Relaxed crystal structures

MgAu2HfS4 (P2/m), relaxed in HSE06:
{"group": "P2/m", "cell": {"a": 6.56, "b": 3.784, "c": 7.583, "beta": 105.87}, "sites": [["Mg", "1a", 0, 0, 0], ["Hf", "1e", 0.5, 0.5, 0], ["Au", "1g", 0.5, 0, 0.5], ["Au", "1f", 0, 0.5, 0.5], ["S", "2m", 0.3948, 0, 0.1867], ["S", "2n", 0.885, 0.5, 0.1841]]}

KYMg2S4 (R-3m), relaxed in HSE06:
{"group": "R-3m", "cell": {"a": 4.017, "c": 42.136}, "sites": [["Y", "3a", 0, 0, 0], ["K", "3b", 0, 0, 0.5], ["Mg", "6c", 0, 0, 0.2411], ["S", "6c", 0, 0, 0.2991], ["S", "6c", 0, 0, 0.1136]]}

KYMg4S6 (R-3m), relaxed in HSE06:
{"group": "R-3m", "cell": {"a": 4.021, "c": 61.493}, "sites": [["Y", "3a", 0, 0, 0], ["K", "3b", 0, 0, 0.5], ["Mg", "6c", 0, 0, 0.2701], ["Mg", "6c", 0, 0, 0.1157], ["S", "6c", 0, 0, 0.3099], ["S", "6c", 0, 0, 0.076], ["S", "6c", 0, 0, 0.203]]}

KLuMg4S6 (R-3m), relaxed in HSE06:
{"group": "R-3m", "cell": {"a": 3.995, "c": 61.479}, "sites": [["Lu", "3a", 0, 0, 0], ["K", "3b", 0, 0, 0.5], ["Mg", "6c", 0, 0, 0.2706], ["Mg", "6c", 0, 0, 0.1154], ["S", "6c", 0, 0, 0.3105], ["S", "6c", 0, 0, 0.0757], ["S", "6c", 0, 0, 0.2031]]}

KLuMg6S8 (R-3m), relaxed in HSE06:
{"group": "R-3m", "cell": {"a": 4.003, "c": 80.897}, "sites": [["Lu", "3a", 0, 0, 0], ["K", "3b", 0, 0, 0.5], ["Mg", "6c", 0, 0, 0.2857], ["Mg", "6c", 0, 0, 0.0877], ["Mg", "6c", 0, 0, 0.2056], ["S", "6c", 0, 0, 0.316], ["S", "6c", 0, 0, 0.0575], ["S", "6c", 0, 0, 0.2357], ["S", "6c", 0, 0, 0.139]]}

CsLuMg6S8 (R-3m), relaxed in HSE06:
{"group": "R-3m", "cell": {"a": 4.015, "c": 82.956}, "sites": [["Lu", "3a", 0, 0, 0], ["Cs", "3b", 0, 0, 0.5], ["Mg", "6c", 0, 0, 0.287], ["Mg", "6c", 0, 0, 0.0854], ["Mg", "6c", 0, 0, 0.2089], ["S", "6c", 0, 0, 0.3165], ["S", "6c", 0, 0, 0.0559], ["S", "6c", 0, 0, 0.2383], ["S", "6c", 0, 0, 0.1352]]}

NaLuMg6S8 (R-3m), relaxed in HSE06:
{"group": "R-3m", "cell": {"a": 3.985, "c": 78.892}, "sites": [["Lu", "3a", 0, 0, 0], ["Na", "3b", 0, 0, 0.5], ["Mg", "6c", 0, 0, 0.2844], ["Mg", "6c", 0, 0, 0.0902], ["Mg", "6c", 0, 0, 0.2019], ["S", "6c", 0, 0, 0.3155], ["S", "6c", 0, 0, 0.0592], ["S", "6c", 0, 0, 0.2328], ["S", "6c", 0, 0, 0.143]]}

KLuMg6Se2S6 (R-3m), relaxed in HSE06:
{"group": "R-3m", "cell": {"a": 4.033, "c": 82.177}, "sites": [["Lu", "3a", 0, 0, 0], ["K", "3b", 0, 0, 0.5], ["Mg", "6c", 0, 0, 0.2832], ["Mg", "6c", 0, 0, 0.0894], ["Mg", "6c", 0, 0, 0.2048], ["Se", "6c", 0, 0, 0.3145], ["S", "6c", 0, 0, 0.0596], ["S", "6c", 0, 0, 0.2344], ["S", "6c", 0, 0, 0.1395]]}

NaLuMg6S8 (P-3m1), relaxed in HSE06:
{"group": "P-3m1", "cell": {"a": 3.975, "c": 26.418}, "sites": [["Lu", "1a", 0, 0, 0], ["Na", "1b", 0, 0, 0.5], ["Mg", "2d", "1/3", "2/3", 0.1462], ["Mg", "2c", 0, 0, 0.2704], ["Mg", "2d", "1/3", "2/3", 0.6055], ["S", "2d", "1/3", "2/3", 0.0535], ["S", "2c", 0, 0, 0.1776], ["S", "2d", "1/3", "2/3", 0.6981], ["S", "2d", "1/3", "2/3", 0.4294]]}

NaLuMg6S8 (Immm), relaxed in HSE06:
{"group": "Immm", "cell": {"a": 7.458, "b": 7.453, "c": 10.592}, "sites": [["Na", "2a", 0, 0, 0], ["Lu", "2b", 0, 0.5, 0.5], ["Mg", "2c", 0.5, 0.5, 0], ["Mg", "2d", 0.5, 0, 0.5], ["Mg", "8k", 0.25, 0.25, 0.25], ["S", "8n", 0.2539, 0.2594, 0], ["S", "4i", 0, 0, 0.2587], ["S", "4j", 0.5, 0, 0.2528]]}

NaLuMg6S8 (R3m), relaxed in HSE06:
{"group": "R3m", "cell": {"a": 3.991, "c": 78.494}, "sites": [["Lu", "3a", 0, 0, 0], ["Na", "3a", 0, 0, 0.6251], ["Mg", "3a", 0, 0, 0.7158], ["Mg", "3a", 0, 0, 0.0905], ["Mg", "3a", 0, 0, 0.7987], ["Mg", "3a", 0, 0, 0.1735], ["Mg", "3a", 0, 0, 0.8816], ["Mg", "3a", 0, 0, 0.2562], ["S", "3a", 0, 0, 0.6845], ["S", "3a", 0, 0, 0.0593], ["S", "3a", 0, 0, 0.7674], ["S", "3a", 0, 0, 0.1422], ["S", "3a", 0, 0, 0.8503], ["S", "3a", 0, 0, 0.2251], ["S", "3a", 0, 0, 0.9344], ["S", "3a", 0, 0, 0.3147]]}
